Relaxed crystal structures

Cu2InAlTe4 (I-4), relaxed in r2SCAN:
{"group": "I-4", "cell": {"a": 6.136, "c": 12.247}, "sites": [["Cu", "2a", 0, 0, 0], ["Cu", "2c", 0, 0.5, 0.25], ["In", "2b", 0, 0, 0.5], ["Al", "2d", 0, 0.5, 0.75], ["Te", "8g", 0.2294, 0.237, 0.1304]]}

Cu2ZnIn2S5 (C2221), relaxed in r2SCAN:
{"group": "C222_1", "cell": {"a": 27.665, "b": 5.499, "c": 5.488}, "sites": [["Cu", "4a", 0.0506, 0, 0], ["Cu", "4a", 0.6519, 0, 0], ["Zn", "4a", 0.25, 0, 0], ["In", "4a", 0.4494, 0, 0], ["In", "4a", 0.8482, 0, 0], ["S", "4b", 0, 0.2214, 0.25], ["S", "8c", 0.1012, 0.2501, 0.7783], ["S", "8c", 0.2024, 0.2639, 0.2364]]}

AgMg2InTe4 (I-42m), relaxed in r2SCAN:
{"group": "I-42m", "cell": {"a": 6.515, "c": 12.791}, "sites": [["Ag", "2a", 0, 0, 0], ["Mg", "4d", 0, 0.5, 0.25], ["In", "2b", 0, 0, 0.5], ["Te", "8i", 0.2501, 0.2501, 0.1261]]}
